Relaxed structures: F-43m GaSb(111)A on R3m MoS2(0001)

4 cells of GaSb(111)A on 7 of MoS2(0001), with [1-10] along [41-50]; the film is strained by −2.7% and −2.7% in the plane and +1.5% along its normal. The learned potential PET-MAD placed the film on the substrate, for up to three pairs of terminations. DFT then relaxed up to 6 Å on each side of the interface, with the rest of the substrate held and the rest of the film rigid, and the same atoms of each slab alone.

The interface (28 Ga, 28 Mo, 56 S and 28 Sb atoms), relaxed in r2SCAN+rVV10:
140
Lattice="-1.5888 8.2555 0 -6.3551 -5.5037 0 0 0 64" pbc="T T F"
S -6.357 -1.825 7.623
S -3.18 -1.825 7.623
S -4.768 0.927 7.623
S -1.591 0.926 7.623
S -6.357 3.678 7.623
S -3.18 3.678 7.623
S -1.591 6.43 7.623
Mo -4.769 -2.743 9.177
Mo -6.358 0.008 9.177
Mo -3.18 0.008 9.177
Mo -0.003 0.009 9.177
Mo -4.769 2.76 9.177
Mo -1.591 2.76 9.177
Mo -3.18 5.512 9.177
S -6.357 -1.824 10.731
S -3.18 -1.824 10.731
S -4.768 0.928 10.731
S -1.591 0.928 10.731
S -6.357 3.679 10.731
S -3.179 3.679 10.731
S -1.591 6.431 10.731
S -4.766 -2.752 13.766
S -6.355 0 13.766
S -3.178 0 13.766
S 0 0 13.766
S -4.766 2.752 13.766
S -1.589 2.752 13.766
S -3.178 5.504 13.766
Mo -6.355 -3.669 15.32
Mo -4.766 -0.917 15.32
Mo -1.589 -0.917 15.32
Mo -6.355 1.835 15.32
Mo -3.178 1.835 15.32
Mo -4.766 4.586 15.32
Mo -1.589 4.586 15.32
S -4.766 -2.752 16.875
S -6.355 0 16.875
S -3.178 0 16.875
S 0 0 16.875
S -4.766 2.752 16.875
S -1.589 2.752 16.875
S -3.178 5.504 16.875
S -6.355 -3.669 19.969
S -4.766 -0.917 19.969
S -1.589 -0.917 19.969
S -6.355 1.835 19.969
S -3.178 1.835 19.969
S -4.766 4.586 19.969
S -1.589 4.586 19.969
Mo -6.355 -1.835 21.523
Mo -3.178 -1.835 21.523
Mo -4.766 0.917 21.523
Mo -1.589 0.917 21.523
Mo -6.355 3.669 21.523
Mo -3.178 3.669 21.523
Mo -1.589 6.421 21.523
S -6.355 -3.669 23.078
S -4.766 -0.917 23.078
S -1.589 -0.917 23.078
S -6.355 1.835 23.078
S -3.178 1.835 23.078
S -4.766 4.586 23.078
S -1.589 4.586 23.078
S -4.76 -2.762 26.117
S -6.349 -0.001 26.104
S -3.17 0.001 26.117
S -1.582 2.749 26.117
S -7.939 2.752 26.116
S -4.751 2.756 26.118
S -3.179 5.508 26.118
Mo -6.349 -3.671 27.676
Mo -4.768 -0.925 27.657
Mo -1.583 -0.917 27.676
Mo -6.34 1.83 27.657
Mo -3.17 1.834 27.677
Mo -4.761 4.585 27.679
Mo -1.584 4.595 27.657
S -4.762 -2.749 29.233
S -6.348 -0.001 29.221
S -3.183 -0.007 29.218
S -7.925 2.744 29.217
S -4.762 2.748 29.233
S -1.581 2.765 29.217
S -3.168 5.504 29.232
Sb -1.579 0.894 31.773
Ga -5.88 -4.205 33.577
Ga -2.239 -1.067 33.596
Ga -2.963 2.465 33.577
Ga -6.336 -0.018 34.222
Sb -4.663 -1.946 34.43
Sb -5.513 2.402 34.425
Sb -2.485 4.99 34.428
Sb -1.573 0.913 35.173
Ga -4.728 -1.861 37.185
Ga -5.532 2.313 37.184
Ga -2.387 5.032 37.184
Ga -1.568 0.91 37.658
Sb -3.951 0.453 38.235
Sb -0.773 3.205 38.235
Sb -4.745 4.58 38.235
Sb -1.567 7.332 38.235
Ga -3.95 0.453 40.876
Ga -0.773 3.205 40.876
Ga -4.745 4.581 40.876
Ga -1.567 7.333 40.876
Sb -5.539 -4.134 41.814
Sb -2.362 -1.382 41.814
Sb -6.334 -0.006 41.814
Sb -3.156 2.746 41.814
Ga -5.539 -4.134 44.455
Ga -2.362 -1.382 44.455
Ga -6.334 -0.006 44.455
Ga -3.156 2.746 44.455
Sb -4.745 -1.841 45.392
Sb -1.567 0.911 45.392
Sb -5.539 2.287 45.392
Sb -2.362 5.039 45.392
Ga -4.745 -1.84 48.033
Ga -1.567 0.911 48.033
Ga -5.539 2.287 48.033
Ga -2.362 5.039 48.033
Sb -3.951 0.453 48.971
Sb -0.773 3.205 48.971
Sb -4.745 4.58 48.971
Sb -1.567 7.332 48.971
Ga -3.948 0.452 51.622
Ga -0.779 3.2 51.622
Ga -4.742 4.57 51.621
Ga -1.566 7.329 51.601
Sb -3.156 2.739 52.545
Sb -5.539 -4.134 52.573
Sb -2.363 -1.391 52.569
Sb -6.332 -0.015 52.572
Ga -5.717 -4.657 55.169
Ga -1.822 -1.295 55.17
Ga -6.695 0.4 55.17
Ga -3.161 2.738 55.174
Sb -1.63 0.967 56.426
Sb -5.454 2.295 56.437
Sb -2.391 4.938 56.434

The strained slab of F-43m GaSb(111)A alone (28 Ga and 28 Sb atoms), relaxed in r2SCAN+rVV10:
56
Lattice="-1.5888 8.2555 0 -6.3551 -5.5037 0 0 0 38.4" pbc="T T F"
Sb -4.752 -1.879 6.805
Ga -5.413 -3.79 8.703
Ga -2.747 -1.497 8.697
Ga -6.093 -0.338 8.696
Ga -3.159 2.713 9.41
Sb -1.487 0.772 9.557
Sb -5.674 2.223 9.556
Sb -2.321 5.138 9.553
Sb -4.749 -1.868 10.333
Ga -1.547 0.869 12.317
Ga -5.566 2.262 12.316
Ga -2.349 5.051 12.318
Ga -4.743 -1.86 12.812
Sb -3.948 0.434 13.377
Sb -0.77 3.186 13.377
Sb -4.742 4.562 13.377
Sb -1.565 7.314 13.377
Ga -3.948 0.434 16.018
Ga -0.77 3.186 16.018
Ga -4.742 4.562 16.018
Ga -1.565 7.314 16.018
Sb -5.537 -4.152 16.955
Sb -2.359 -1.4 16.955
Sb -6.331 -0.024 16.955
Sb -3.154 2.728 16.955
Ga -5.537 -4.152 19.596
Ga -2.359 -1.4 19.596
Ga -6.331 -0.024 19.596
Ga -3.154 2.728 19.596
Sb -4.742 -1.859 20.534
Sb -1.565 0.893 20.534
Sb -5.537 2.269 20.534
Sb -2.359 5.021 20.534
Ga -4.742 -1.859 23.175
Ga -1.565 0.893 23.175
Ga -5.537 2.269 23.175
Ga -2.359 5.021 23.175
Sb -3.948 0.434 24.112
Sb -0.77 3.186 24.112
Sb -4.742 4.562 24.112
Sb -1.565 7.314 24.112
Ga -1.563 7.311 26.743
Ga -3.946 0.433 26.763
Ga -0.777 3.182 26.763
Ga -4.739 4.552 26.763
Sb -5.537 -4.153 27.714
Sb -2.36 -1.41 27.711
Sb -6.33 -0.033 27.713
Sb -3.154 2.721 27.687
Ga -5.715 -4.675 30.311
Ga -1.82 -1.313 30.311
Ga -6.693 0.381 30.312
Ga -3.158 2.719 30.315
Sb -1.628 0.948 31.567
Sb -5.451 2.277 31.578
Sb -2.389 4.92 31.576
